Relaxed point defects in Ti5Al2C3 (R-3m)

Each is one defect in a periodic cell, named by the atoms that it adds and removes. Nearby atoms may have rearranged, and its site needn't be the most stable one. Unless it was free, the lattice is the bulk crystal's, which may come from another functional.

Nb in place of one Ti atom (Al18C27NbTi44), relaxed in r2SCAN:
90
Lattice="-3.0635 3.5374 16.1781 -7.6588 -4.4218 16.1781 -1.5318 -0.8844 32.3563" pbc="T T T"
Nb 0 0 0
Ti -3.064 -1.769 6.943
Ti -1.532 0.885 6.943
C -1.532 -0.884 8.088
Al -3.064 -1.769 11.511
Al -1.529 0.881 11.511
Ti -4.589 -2.65 13.803
Ti -3.062 -0.004 13.803
C -6.112 -3.529 14.865
C -4.595 -0.884 14.884
C -1.532 -0.885 14.884
C -3.063 1.752 14.865
Ti -6.121 -1.758 16.178
Ti -3.064 -1.769 16.179
Ti -4.601 0.874 16.178
Ti -1.526 0.874 16.178
C -4.595 -2.653 17.473
C -3.064 -0.001 17.473
Ti -4.595 -0.887 18.55
Ti -1.536 -0.887 18.55
Ti -6.118 -3.532 18.56
Ti -3.065 1.755 18.56
Al -7.658 -4.422 20.844
Al -6.123 -1.765 20.845
Al -3.062 -1.768 20.843
Al -4.595 0.881 20.845
Ti -6.127 -3.537 23.12
Ti -7.659 -0.884 23.121
Ti -4.595 -0.884 23.123
Ti -1.532 -0.885 23.123
Ti -3.063 1.768 23.121
C -7.659 -2.653 24.266
C -4.595 -2.653 24.267
C -6.127 0 24.267
C -3.063 0 24.268
Ti -7.659 -4.422 25.411
Ti -6.127 -1.769 25.412
Ti -3.064 -1.769 25.414
Ti -4.595 0.885 25.413
Al -6.128 -3.538 27.691
Al -7.656 -0.886 27.69
Al -4.6 -0.886 27.69
Al -1.532 -0.885 27.691
Al -3.065 1.772 27.69
Ti -7.655 -4.419 29.985
Ti -9.178 -1.774 29.974
Ti -6.125 -1.77 29.985
Ti -3.073 -1.774 29.974
Ti -4.598 0.888 29.981
C -3.078 0.009 31.043
C -7.658 -2.653 31.061
C -4.596 -2.653 31.061
C -6.127 0.001 31.062
Ti -6.127 -3.537 32.355
Ti -7.647 -0.884 32.356
Ti -4.607 -0.884 32.356
Ti -3.069 1.779 32.356
C -7.658 -4.422 33.651
C -9.176 -1.777 33.669
C -6.127 -1.769 33.651
C -3.078 -1.777 33.669
C -4.596 0.885 33.651
Ti -7.656 -2.656 34.731
Ti -4.601 -2.657 34.731
Ti -6.129 0.002 34.728
Ti -3.076 0.005 34.738
Al -9.189 -3.541 37.023
Al -6.126 -3.537 37.023
Al -7.654 -0.883 37.023
Al -4.598 -0.883 37.023
Ti -7.659 -2.653 39.299
Ti -6.127 0.001 39.301
C -7.659 -4.422 40.446
C -9.191 -1.769 40.444
C -6.127 -1.769 40.445
C -4.595 0.884 40.447
Ti -9.191 -3.537 41.592
Ti -6.127 -3.537 41.591
Ti -7.659 -0.884 41.59
Ti -4.595 -0.885 41.591
Al -7.659 -2.65 43.868
Al -6.131 -0.003 43.868
Ti -9.189 -3.524 46.153
Ti -7.659 -0.882 46.163
C -9.19 -1.768 47.24
C -9.191 -3.52 49.848
C -7.66 -0.884 49.829
Ti -9.192 -1.765 50.909
Al -10.725 -2.65 53.201
Ti -10.722 -2.653 57.77

Nb in place of one Al atom (Al17C27NbTi45, net moment 1.1 μB), relaxed in r2SCAN:
90
Lattice="-3.0635 3.5374 16.1781 -7.6588 -4.4218 16.1781 -1.5318 -0.8844 32.3563" pbc="T T T"
Ti -3.044 -1.757 6.93
Ti -1.527 0.883 6.938
C -1.528 -0.882 8.118
Al -3.066 -1.77 11.512
Al -1.54 0.889 11.519
Ti -4.596 -2.654 13.802
Ti -3.064 0.001 13.802
C -6.126 -3.537 14.88
C -4.597 -0.884 14.88
C -1.53 -0.883 14.88
C -3.064 1.767 14.88
Ti -6.127 -1.77 16.177
Ti -3.064 -1.769 16.169
Ti -4.595 0.884 16.177
Ti -1.533 0.884 16.177
C -4.594 -2.653 17.461
C -3.064 -0.002 17.461
Ti -4.591 -0.888 18.543
Ti -1.537 -0.887 18.544
Ti -6.131 -3.54 18.554
Ti -3.065 1.771 18.554
Al -6.112 -1.79 20.841
Al -3.061 -1.767 20.84
Al -4.57 0.884 20.84
Nb -7.661 -4.423 20.853
Ti -6.131 -3.54 23.117
Ti -7.658 -0.906 23.109
Ti -4.588 -0.888 23.127
Ti -1.537 -0.887 23.125
Ti -3.063 1.774 23.116
C -7.658 -2.656 24.296
C -4.593 -2.651 24.28
C -6.128 0.001 24.259
C -3.063 -0.001 24.28
Ti -7.659 -4.422 25.436
Ti -6.124 -1.764 25.417
Ti -3.062 -1.768 25.43
Ti -4.596 0.881 25.417
Al -6.121 -3.534 27.697
Al -7.659 -0.878 27.69
Al -4.594 -0.884 27.698
Al -1.53 -0.883 27.697
Al -3.064 1.759 27.697
Ti -7.66 -4.422 29.983
Ti -9.192 -1.767 29.982
Ti -6.127 -1.768 29.986
Ti -3.061 -1.768 29.982
Ti -4.594 0.884 29.98
C -7.658 -2.655 31.058
C -4.598 -2.655 31.058
C -6.127 -0.002 31.058
C -3.065 0 31.058
Ti -1.533 -0.885 32.348
Ti -6.128 -3.538 32.367
Ti -7.66 -0.883 32.355
Ti -4.595 -0.884 32.355
Ti -3.064 1.768 32.355
C -9.192 -1.769 33.633
C -3.063 -1.769 33.632
C -4.597 0.885 33.639
C -7.657 -4.421 33.655
C -6.128 -1.771 33.655
Ti -7.675 -2.646 34.734
Ti -4.582 -2.645 34.735
Ti -6.128 0.005 34.721
Ti -3.062 -0.002 34.733
Al -9.217 -3.538 37.019
Al -6.13 -3.539 37.019
Al -7.669 -0.861 37.019
Al -4.583 -0.862 37.018
Ti -7.677 -2.642 39.287
Ti -6.126 0.008 39.305
C -7.657 -4.421 40.436
C -6.126 -1.77 40.437
C -9.193 -1.767 40.474
C -4.596 0.886 40.458
Ti -9.188 -3.54 41.595
Ti -6.126 -3.537 41.574
Ti -7.654 -0.884 41.595
Ti -4.598 -0.883 41.595
Al -7.654 -2.657 43.868
Al -6.126 0 43.876
Ti -9.19 -3.54 46.16
Ti -7.658 -0.885 46.164
C -9.192 -1.767 47.237
C -9.191 -3.538 49.811
C -7.662 -0.884 49.834
Ti -9.192 -1.786 50.913
Al -10.736 -2.676 53.197
Ti -10.723 -2.649 57.773

Nb in place of one C atom (Al18C26NbTi45), relaxed in r2SCAN:
90
Lattice="-3.0635 3.5374 16.1781 -7.6588 -4.4218 16.1781 -1.5318 -0.8844 32.3563" pbc="T T T"
Ti -1.561 0.861 6.929
Ti -3.083 -1.78 6.97
C -1.545 -0.892 8.083
Ti -4.249 -2.453 9.904
Al -1.508 0.959 11.54
Al -2.633 -1.52 11.648
Ti -4.588 -2.649 13.747
Ti -3.059 0.02 13.841
C -6.12 -3.534 14.87
C -4.6 -0.891 14.869
C -1.531 -0.884 14.904
C -3.074 1.774 14.9
Ti -3.072 -1.773 16.166
C -4.598 -2.655 17.449
C -3.069 -0.001 17.459
Ti -6.13 -3.539 18.525
Ti -4.593 -0.889 18.529
Ti -1.547 -0.893 18.532
Ti -3.078 1.765 18.536
Al -7.644 -4.413 20.84
Al -6.002 -1.807 20.754
Al -3.053 -1.763 20.844
Al -4.65 0.874 20.837
Ti -7.53 -1.09 22.793
Ti -6.136 -3.543 23.117
Ti -4.621 -0.894 23.131
Ti -1.538 -0.888 23.121
Ti -3.099 1.755 23.107
C -7.686 -2.675 24.234
C -4.621 -2.668 24.282
C -6.219 0.009 24.288
C -3.082 -0.016 24.26
Ti -7.67 -4.428 25.407
Ti -6.196 -1.754 25.39
Ti -3.09 -1.784 25.421
Ti -4.576 0.884 25.416
Al -6.111 -3.528 27.69
Al -4.677 -0.859 27.68
Al -1.591 -0.918 27.718
Al -2.987 1.752 27.718
Al -7.692 -1.062 27.773
Ti -7.668 -4.427 29.983
Ti -9.199 -1.772 30.006
Ti -6.134 -1.784 30.008
Ti -3.078 -1.777 29.985
Ti -4.576 0.878 30.019
C -6.135 -0.001 31.047
C -7.667 -2.66 31.078
C -4.602 -2.657 31.072
C -3.064 -0.012 31.079
Ti -7.663 -0.885 32.349
Ti -9.19 -3.537 32.365
Ti -6.14 -3.545 32.367
Ti -4.604 -0.89 32.355
Ti -1.536 -0.887 32.358
C -6.138 -1.772 33.646
C -3.071 -1.773 33.638
C -4.599 0.88 33.637
C -7.661 -4.423 33.666
C -9.195 -1.775 33.651
Ti -7.667 -2.651 34.749
Ti -4.602 -2.657 34.706
Ti -6.129 0.004 34.707
Ti -3.074 -0.011 34.715
Al -7.629 -0.757 36.932
Al -9.301 -3.594 36.96
Al -6.086 -3.514 36.956
Al -4.632 -0.926 37.016
Ti -7.772 -2.438 38.971
Ti -6.148 -0.017 39.309
C -9.223 -1.781 40.412
C -4.619 0.876 40.438
Nb -6.979 -4.029 40.501
C -6.165 -1.853 40.466
Ti -9.292 -3.519 41.642
Ti -7.68 -0.952 41.568
Ti -4.586 -0.868 41.594
Al -6.146 -0.083 43.858
Al -7.829 -2.593 43.951
Ti -9.198 -3.543 46.184
Ti -7.675 -0.883 46.186
C -9.201 -1.772 47.256
Ti -10.722 -2.652 48.543
Ti -7.661 -2.657 48.527
Ti -6.136 -0.005 48.534
C -9.198 -3.539 49.829
C -7.667 -0.893 49.824
Ti -9.193 -1.777 50.927
Al -10.826 -2.721 53.138
Ti -10.757 -2.751 57.82
